Relaxed structures from a DFT study of these cases:
- a top Hf atom (originally bonded to 6 O) carrying 2 hfac (the surface has 2 H on its O atoms) on bare monoclinic HfO2(-111)
- a top Hf atom (originally bonded to 6 O) carrying 1 hfac (the surface has 1 H on its O atoms) on bare monoclinic HfO2(-111)
- the reaction Hf(hfac)* + Hhfac(g) → Hf(hfac)2* + H* (on O) at a top Hf atom (originally bonded to 6 O) on bare monoclinic HfO2(-111)

They can include metastable forms and reference structures, such as a clean host or a free molecule. Learned potentials proposed many of the starting structures, and made any amorphous part.

A slab (C10F12H4Hf36O76), relaxed in r2SCAN+rVV10 with the first 36 atoms held:
138
Lattice="11.8704 0 0 -4.9449 11.0328 0 0 0 27.5" pbc="T T F"
O 7.925 3.174 6
O 2.319 6.852 6
O -3.286 10.529 6
O 10.59 0.415 6.448
O 4.985 4.093 6.448
O -0.62 7.771 6.448
O 4.385 0.5 6.553
O -1.22 4.177 6.553
O 5.045 7.855 6.553
O 8.164 0.628 6.949
Hf 9.442 2.306 6.904
O 2.559 4.306 6.949
Hf 3.837 5.984 6.904
O -3.046 7.983 6.949
Hf -1.768 9.662 6.904
O 1.771 1.988 7.136
O 8.036 5.665 7.136
O 2.431 9.343 7.136
Hf 3.791 2.556 7.16
Hf -1.815 6.234 7.16
Hf 4.451 9.911 7.16
Hf 6.25 0.095 7.445
Hf 0.579 0.316 7.425
Hf 0.645 3.773 7.445
Hf 6.844 3.994 7.425
Hf 6.91 7.45 7.445
Hf 1.239 7.671 7.425
O 5.826 2.099 7.943
O 0.221 5.776 7.943
O 6.486 9.454 7.943
O -0.571 2.208 8.154
O 5.695 5.886 8.154
O 0.089 9.564 8.154
O 8.513 3.061 8.492
O 2.908 6.738 8.492
O -2.697 10.416 8.492
O 3.74 2.896 9.117
O -1.872 6.558 9.128
O 4.387 10.262 9.139
O 6.643 0.166 9.504
O 1.023 3.862 9.498
O 7.3 7.534 9.497
O 0.223 0.272 9.733
O 6.493 3.937 9.744
O 0.902 7.632 9.724
Hf 5.514 2.016 10.046
Hf -0.124 5.702 10.035
Hf 6.128 9.396 10.033
O 4.222 0.423 10.201
O -1.394 4.11 10.247
O 4.878 7.787 10.18
Hf -0.297 2.265 10.311
Hf 5.997 5.919 10.273
Hf 0.367 9.597 10.271
Hf 8.52 3.498 10.538
Hf 2.947 7.205 10.474
O -1.58 9.033 10.539
Hf -2.675 10.879 10.456
O 9.649 1.669 10.566
O 4.056 5.354 10.575
Hf 2.775 3.773 10.706
Hf -2.839 7.436 10.737
Hf 8.364 0.123 10.785
O 1.772 1.832 11.015
O 8.043 5.495 11.06
O 2.442 9.192 11.065
O 7.222 1.906 11.307
O 1.635 5.612 11.262
O -3.994 9.291 11.273
O 4.465 2.856 11.595
O -1.058 6.629 11.612
O 5.167 10.245 11.66
O -0.242 2.698 12.334
O 6.039 6.456 12.266
O 0.388 10.002 12.303
O 3.249 7.248 12.6
O -2.356 10.924 12.577
O 8.837 3.506 12.681
O 2.429 3.675 12.799
O -3.174 7.386 12.809
O 8.022 0.018 12.895
Hf 1.469 1.72 13.184
Hf 2.18 9.059 13.209
Hf 7.679 5.416 13.308
Hf 2.009 5.668 13.331
Hf -3.605 9.34 13.328
O 6.402 3.784 13.401
O 0.265 0.106 13.602
Hf 7.634 2.005 13.592
Hf 4.45 3.216 13.552
Hf -1.103 6.939 13.585
O 0.927 7.484 13.612
Hf 5.156 10.589 13.634
O 5.634 1.434 13.733
O 0.109 5.119 13.732
Hf -0.597 10.848 13.813
Hf 5.107 7.129 13.876
O 6.39 8.819 13.904
Hf -1.262 3.532 13.968
O -2.298 5.432 14.116
O 9.673 1.529 14.171
O 3.889 5.266 14.187
O -1.716 9 14.217
O 3.247 1.645 14.274
O 3.931 9.017 14.313
O 0.506 2.564 14.768
O 6.588 6.198 14.763
O 1.041 9.905 14.796
O 8.127 3.534 15.31
H 1.599 10.543 15.286
H 0.301 2.085 15.607
O 7.26 1.017 15.678
O -1.093 3.993 16.092
F 1.487 5.893 16.1
F -0.573 6.628 16.073
C 7.614 3.733 16.438
F 8.678 5.902 16.629
F 4.597 0.41 16.712
C 6.664 1.537 16.664
C 0.292 5.837 16.767
C -0.186 4.37 16.887
O -0.026 1.422 17.108
C 6.745 2.852 17.088
C 7.994 4.977 17.275
C 5.737 0.593 17.449
F 1.347 10.432 17.637
C 0.473 3.636 17.849
F 6.888 5.536 17.789
C 0.409 2.216 17.942
F 0.488 6.427 17.938
H 6.267 3.15 18.007
F 8.75 4.558 18.315
F 5.36 1.08 18.626
H 1.092 4.159 18.565
C 1.048 1.625 19.223
F 2.372 1.895 19.24
F 0.896 0.308 19.289
F 0.515 2.169 20.331

A slab (C10F12H4Hf36O76), relaxed in r2SCAN+rVV10 with the first 36 atoms held:
138
Lattice="11.8704 0 0 -4.9449 11.0328 0 0 0 27.5" pbc="T T F"
O 7.925 3.174 6
O 2.319 6.852 6
O -3.286 10.529 6
O 10.59 0.415 6.448
O 4.985 4.093 6.448
O -0.62 7.771 6.448
O 4.385 0.5 6.553
O -1.22 4.177 6.553
O 5.045 7.855 6.553
O 8.164 0.628 6.949
Hf 9.442 2.306 6.904
O 2.559 4.306 6.949
Hf 3.837 5.984 6.904
O -3.046 7.983 6.949
Hf -1.768 9.662 6.904
O 1.771 1.988 7.136
O 8.036 5.665 7.136
O 2.431 9.343 7.136
Hf 3.791 2.556 7.16
Hf -1.815 6.234 7.16
Hf 4.451 9.911 7.16
Hf 6.25 0.095 7.445
Hf 0.579 0.316 7.425
Hf 0.645 3.773 7.445
Hf 6.844 3.994 7.425
Hf 6.91 7.45 7.445
Hf 1.239 7.671 7.425
O 5.826 2.099 7.943
O 0.221 5.776 7.943
O 6.486 9.454 7.943
O -0.571 2.208 8.154
O 5.695 5.886 8.154
O 0.089 9.564 8.154
O 8.513 3.061 8.492
O 2.908 6.738 8.492
O -2.697 10.416 8.492
O 3.73 2.888 9.131
O -1.881 6.545 9.128
O 4.388 10.256 9.125
O 6.638 0.182 9.497
O 1.027 3.837 9.51
O 7.288 7.511 9.49
O 0.233 0.284 9.727
O 6.497 3.941 9.725
O 0.894 7.618 9.727
Hf 5.485 2.018 10.043
Hf -0.118 5.702 10.041
Hf 6.154 9.383 10.038
O 4.223 0.422 10.226
O 4.875 7.789 10.233
Hf -0.288 2.244 10.322
O -1.374 4.097 10.287
Hf 5.975 5.915 10.257
Hf 0.393 9.598 10.268
Hf 8.531 3.499 10.478
O 4.035 5.351 10.547
Hf 2.92 7.205 10.495
O -1.55 9.027 10.53
Hf -2.678 10.838 10.483
O 9.641 1.687 10.557
Hf 2.774 3.779 10.744
Hf -2.843 7.482 10.732
Hf 8.363 0.091 10.751
O 2.444 9.187 11.044
O 1.792 1.805 11.065
O 8.046 5.491 11.052
O -3.979 9.282 11.228
O 7.234 1.935 11.294
O 1.618 5.591 11.285
O 4.502 2.896 11.622
O -1.081 6.629 11.602
O 5.181 10.318 11.595
O 6.003 6.342 12.267
O 0.425 10.04 12.278
O -0.221 2.583 12.411
O 3.196 7.222 12.629
O -2.388 10.883 12.633
O 8.859 3.572 12.66
O 2.421 3.64 12.849
O -3.186 7.37 12.798
O 3.079 11.027 12.852
Hf 1.538 1.63 13.179
Hf 7.709 5.427 13.187
Hf 7.628 1.98 13.445
Hf 1.985 5.628 13.419
Hf 2.07 9.119 13.351
O 6.483 3.837 13.5
O 6.269 8.759 13.507
Hf -3.609 9.293 13.542
Hf 4.489 3.222 13.594
O -0.004 5.056 13.637
Hf -1.126 6.911 13.567
Hf 5.154 10.559 13.564
O 0.259 0.102 13.729
O 5.686 1.467 13.747
O 0.892 7.42 13.659
Hf 4.985 7.18 13.761
Hf -1.326 3.508 13.885
Hf -0.499 10.801 13.86
O 9.653 1.531 14.064
O 4.01 5.26 14.083
O -1.554 8.918 14.13
O 3.269 1.646 14.314
O -2.402 5.419 14.253
O 3.936 9.014 14.319
O 6.645 6.367 14.822
O 1.034 9.974 14.779
O 0.633 2.652 14.988
H 7.173 7.117 15.22
O 7.977 8.61 15.449
O 7.697 2.511 15.547
O 1.856 5.313 15.568
O 10.204 3.657 16.044
H -3.113 8.581 16.008
F 5.025 3.498 16.073
C 0.932 2.543 16.23
F 1.567 0.287 16.461
F 11.305 0.714 16.475
C 7.359 3.242 16.5
F -0.815 6.187 16.487
C 1.909 4.782 16.682
C 9.484 4.406 16.75
C 0.63 1.167 16.857
C 5.921 3.019 17.006
C 1.513 3.48 17.053
C 8.145 4.225 17.098
F 5.665 1.727 17.156
C -1.657 5.616 17.373
F 3.74 6.073 17.405
H 7.695 4.888 17.821
C 2.503 5.703 17.771
F -2.493 6.565 17.801
F 1.759 6.806 17.892
H 1.661 3.205 18.086
F 5.644 3.655 18.14
F 0.647 1.194 18.196
F -0.912 5.213 18.416
F 2.586 5.117 18.971

A slab (C10F12H4Hf36O76), relaxed in r2SCAN+rVV10 with the first 36 atoms held:
138
Lattice="11.8704 0 0 -4.9449 11.0328 0 0 0 27.5" pbc="T T F"
O 7.925 3.174 6
O 2.319 6.852 6
O -3.286 10.529 6
O 10.59 0.415 6.448
O 4.985 4.093 6.448
O -0.62 7.771 6.448
O 4.385 0.5 6.553
O -1.22 4.177 6.553
O 5.045 7.855 6.553
O 8.164 0.628 6.949
Hf 9.442 2.306 6.904
O 2.559 4.306 6.949
Hf 3.837 5.984 6.904
O -3.046 7.983 6.949
Hf -1.768 9.662 6.904
O 1.771 1.988 7.136
O 8.036 5.665 7.136
O 2.431 9.343 7.136
Hf 3.791 2.556 7.16
Hf -1.815 6.234 7.16
Hf 4.451 9.911 7.16
Hf 6.25 0.095 7.445
Hf 0.579 0.316 7.425
Hf 0.645 3.773 7.445
Hf 6.844 3.994 7.425
Hf 6.91 7.45 7.445
Hf 1.239 7.671 7.425
O 5.826 2.099 7.943
O 0.221 5.776 7.943
O 6.486 9.454 7.943
O -0.571 2.208 8.154
O 5.695 5.886 8.154
O 0.089 9.564 8.154
O 8.513 3.061 8.492
O 2.908 6.738 8.492
O -2.697 10.416 8.492
O 3.736 2.902 9.12
O -1.882 6.557 9.127
O 4.397 10.265 9.134
O 6.646 0.169 9.505
O 1.025 3.852 9.5
O 7.301 7.543 9.498
O 0.223 0.276 9.733
O 6.49 3.94 9.732
O 0.898 7.635 9.733
Hf 5.494 2.017 10.037
Hf -0.116 5.707 10.024
Hf 6.156 9.382 10.042
O 4.222 0.421 10.194
O 4.868 7.791 10.162
Hf -0.298 2.256 10.311
O -1.384 4.098 10.26
Hf 5.99 5.93 10.26
Hf 0.366 9.612 10.311
Hf 8.521 3.517 10.501
Hf 2.933 7.203 10.484
O -1.571 9.032 10.533
Hf -2.681 10.856 10.456
O 9.648 1.67 10.582
O 4.059 5.36 10.584
Hf 2.777 3.795 10.719
Hf 8.371 0.094 10.756
Hf -2.853 7.467 10.761
O 1.778 1.831 11.024
O 8.031 5.503 11.04
O 2.437 9.185 11.071
O 7.23 1.915 11.288
O 1.625 5.61 11.268
O -3.976 9.308 11.299
O 4.474 2.856 11.601
O -1.085 6.608 11.582
O 5.161 10.217 11.641
O 6.049 6.535 12.237
O 0.426 10.04 12.346
O -0.22 2.639 12.385
O 8.864 3.545 12.649
O 3.199 7.262 12.618
O -2.309 10.964 12.553
O 2.422 3.673 12.807
O -3.203 7.377 12.83
O 3.066 11.017 12.865
Hf 1.539 1.704 13.128
Hf 2.139 9.063 13.232
O 6.465 3.794 13.346
Hf 7.658 5.483 13.274
Hf 7.596 1.968 13.432
Hf 2.017 5.649 13.405
O 0.262 0.168 13.515
Hf -1.103 6.846 13.536
Hf -3.505 9.394 13.486
Hf 4.499 3.246 13.559
O 0.034 5.033 13.638
Hf 5.185 10.578 13.594
O 0.934 7.431 13.739
O 5.668 1.409 13.823
Hf 5.11 7.171 13.85
Hf -1.348 3.509 13.872
O -1.46 8.806 13.891
O 6.436 8.863 13.947
Hf -0.682 10.837 13.922
O 4.023 5.271 14.022
O 9.645 1.52 14.077
O -2.386 5.388 14.243
O 3.254 1.738 14.285
O 3.943 9.019 14.296
O 6.584 6.222 14.755
O 1.012 9.933 14.915
O 0.593 2.615 15.001
O -2.538 10.399 15.173
O 7.712 2.643 15.491
O 1.929 5.286 15.548
H 0.814 9.225 15.538
H 2.007 0.095 15.653
F 5.042 3.557 16.027
O -1.636 3.676 16.054
F 11.276 0.644 16.317
C 0.8 2.597 16.26
C 7.381 3.348 16.467
F -0.775 6.212 16.519
C 1.988 4.747 16.659
C 9.533 4.431 16.774
C 5.944 3.12 16.969
C 1.512 3.481 17.045
C 0.18 1.428 17.067
C 8.186 4.29 17.102
F 5.711 1.824 17.151
F 3.825 6.066 17.329
C -1.571 5.599 17.425
F 1.169 0.657 17.574
C 2.618 5.652 17.739
H 7.747 4.951 17.833
F 1.854 6.739 17.921
F -2.369 6.525 17.953
F -0.545 1.868 18.1
H 1.598 3.235 18.093
F 5.655 3.772 18.09
F -0.767 5.137 18.4
F 2.767 5.045 18.921
